Relaxed structures from a DFT study of the aqueous equilibrium [Sn(H2O)5]²⁺ + NO3⁻ ⇌ [Sn(NO3)(H2O)3]⁺ + 2 H2O; ligand, in any protonation state: nitrate

They can include metastable forms and fragments. Learned potentials proposed many of the starting structures.

A dissolved species (6 H, 1 N, 6 O and 1 Sn atoms, charge +1, singlet), relaxed in B3LYP-D4 in a continuum of water:
14
pbc="F F F"
Sn 0.309 -1.13 0.413
O -1.147 0.528 -0.221
N -2.128 0.631 0.616
O -2.132 -0.13 1.597
O -2.997 1.466 0.406
O 1.836 0.156 -0.776
O -0.307 -1.681 -1.918
O 0.946 0.698 1.944
H 1.799 0.543 2.385
H 1.701 0.185 -1.74
H -0.449 -0.919 -2.507
H 0.339 -2.245 -2.377
H 1.926 1.081 -0.485
H 0.303 0.816 2.664

A dissolved species (8 H, 1 N, 7 O and 1 Sn atoms, charge +1, singlet), relaxed in B3LYP-D4 in a continuum of water:
17
pbc="F F F"
Sn -1.19 -0.535 -0.147
O 0.533 1.038 0.111
N 1.805 0.894 0.212
O 2.496 1.905 0.309
O 2.295 -0.249 0.211
O 0.529 -1.39 -1.737
O -1.87 1.138 1.587
O 0.201 -1.585 1.642
O -1.553 1.343 -1.76
H 0.401 -2.332 -1.94
H 1.396 -1.331 -1.291
H -1.115 1.546 2.045
H -2.417 0.747 2.289
H 1.136 -1.473 1.383
H 0.058 -2.545 1.703
H -0.729 1.781 -2.033
H -1.975 1.048 -2.585

A dissolved species (4 H, 1 N, 5 O and 1 Sn atoms, charge +1, singlet), relaxed in B3LYP-D4 in a continuum of water:
11
pbc="F F F"
Sn -0.623 -0.684 -1.142
O 1.064 -1.072 0.361
N 0.505 -1.681 1.356
O -0.732 -1.839 1.293
O 1.187 -2.065 2.288
O -1.175 1.008 0.318
O 0.99 0.851 -1.764
H 0.772 1.417 -2.526
H -1.472 1.839 -0.097
H -1.849 0.781 0.984
H 1.332 1.444 -1.071

A dissolved species (6 H, 1 N, 6 O and 1 Sn atoms, charge +1, singlet), relaxed in B3LYP-D4 in a continuum of water:
14
pbc="F F F"
Sn -0.557 0.204 1.108
O 0.865 -0.648 -0.493
N 1.711 -1.431 0.088
O 1.612 -1.567 1.321
O 2.558 -1.999 -0.585
O -1.675 -1.808 0.232
O 1.22 1.905 0.825
O -1.404 1.112 -0.883
H -2.613 -1.877 0.478
H -0.766 1.179 -1.617
H 0.975 2.79 1.144
H 1.519 2.032 -0.091
H -1.792 1.999 -0.787
H -1.653 -1.891 -0.737

A dissolved species (8 H, 1 N, 7 O and 1 Sn atoms, charge +1, singlet), relaxed in B3LYP-D4 in a continuum of water:
17
pbc="F F F"
Sn 0.136 0.1 -1.307
O 0.517 0.03 1.013
N -0.291 0.002 2.01
O 0.183 -0.099 3.138
O -1.516 0.079 1.808
O 1.855 -1.656 -0.823
O -1.437 1.833 -0.45
O 1.905 1.762 -0.718
O -1.57 -1.56 -0.548
H 1.772 -2.431 -1.403
H 1.8 -2.006 0.083
H -2.171 2.003 -1.065
H -1.848 1.468 0.358
H 2.285 1.611 0.165
H 2.659 1.735 -1.331
H -2.292 -1.665 -1.19
H -1.986 -1.206 0.262

A dissolved species with 12 outer waters (30 H, 1 N, 18 O and 1 Sn atoms, charge +1, singlet), relaxed in B3LYP-D4 in a continuum of water:
50
pbc="F F F"
Sn 1.543 -2.351 0.428
O -0.378 -1.546 1.539
N -1.188 -2.486 1.848
O -0.888 -3.655 1.572
O -2.246 -2.19 2.416
O 2.277 -0.253 0.022
O -0.062 -1.716 -1.257
O 2.259 -1.628 2.676
H 3.137 -1.195 2.547
H 2.391 -0.022 -0.953
H 0.168 -1.512 -2.197
H -0.958 -2.163 -1.251
H 1.763 0.499 0.464
H 1.68 -0.921 3.06
O -1.398 1.311 -3.2
H -1.162 2.199 -3.51
H -1.209 1.303 -2.225
O 0.922 1.633 1.226
H 0.864 1.312 2.159
H 1.367 2.514 1.246
O 4.524 -0.345 1.744
H 3.901 -0.139 1.015
H 4.748 0.513 2.135
O 0.41 -0.676 -3.716
H 0.352 -1.083 -4.593
H -0.27 0.044 -3.687
O -1.92 0.133 4.016
H -2.127 -0.612 3.414
H -2.39 0.894 3.642
O -3.575 -0.241 -0.466
H -3.879 0.083 -1.344
H -2.709 0.209 -0.345
O 2.161 4.084 1.247
H 1.822 4.672 0.554
H 3.111 4.015 1.063
O -4.111 0.73 -3.038
H -4.318 0.026 -3.672
H -3.165 0.953 -3.204
O -2.534 -2.686 -1.083
H -2.922 -2.971 -1.924
H -2.991 -1.831 -0.862
O 2.675 0.267 -2.525
H 2.757 1.213 -2.72
H 1.892 -0.04 -3.044
O 0.758 0.446 3.68
H 1.124 0.881 4.464
H -0.214 0.337 3.853
O -0.996 0.821 -0.569
H -0.395 1.233 0.092
H -0.602 -0.065 -0.738

A dissolved species with 12 outer waters (32 H, 1 N, 19 O and 1 Sn atoms, charge +1, singlet), relaxed in B3LYP-D4 in a continuum of water:
53
pbc="F F F"
Sn -1.19 -1.687 -0.875
O 0.985 -1.056 -0.567
N 1.932 -1.924 -0.558
O 3.083 -1.51 -0.364
O 1.677 -3.115 -0.739
O 0.053 -2.26 -3.221
O -1.583 -0.156 0.882
O -0.399 -2.977 1.3
O -1.117 0.438 -1.964
H -0.178 -1.552 -3.866
H -0.329 -3.073 -3.585
H -0.784 0.387 1.141
H -1.988 -0.511 1.721
H 0.136 -3.742 1.038
H -1.224 -3.341 1.723
H -0.29 0.999 -1.823
H -1.86 0.991 -1.62
O 2.783 1.294 0.084
H 3.03 0.358 -0.055
H 3.611 1.785 0.296
O -0.675 3.484 0.025
H -1.548 3.069 -0.138
H -0.118 3.153 -0.713
O 1.619 1.759 -4.435
H 0.842 1.186 -4.638
H 1.514 2.538 -5.001
O 0.972 -1.161 2.924
H 0.509 -1.793 2.327
H 0.826 -0.287 2.521
O -0.563 0.051 -4.61
H -0.97 0.296 -3.746
H -1.266 0.127 -5.272
O -2.92 1.841 -0.472
H -3.887 1.891 -0.511
H -2.698 1.136 0.178
O 0.463 1.451 1.579
H 0.039 2.247 1.181
H 1.315 1.37 1.086
O -0.816 -0.976 4.972
H -0.771 -1.771 5.525
H -0.094 -1.083 4.299
O -2.716 -3.701 2.464
H -3.392 -3.923 1.805
H -2.905 -2.768 2.728
O 0.949 2.074 -1.785
H 1.286 2.055 -2.713
H 1.693 1.799 -1.195
O 5.09 2.683 0.667
H 5.067 3.096 1.545
H 5.242 3.421 0.056
O -2.768 -1.057 3.124
H -2.122 -1.008 3.882
H -3.546 -0.547 3.395
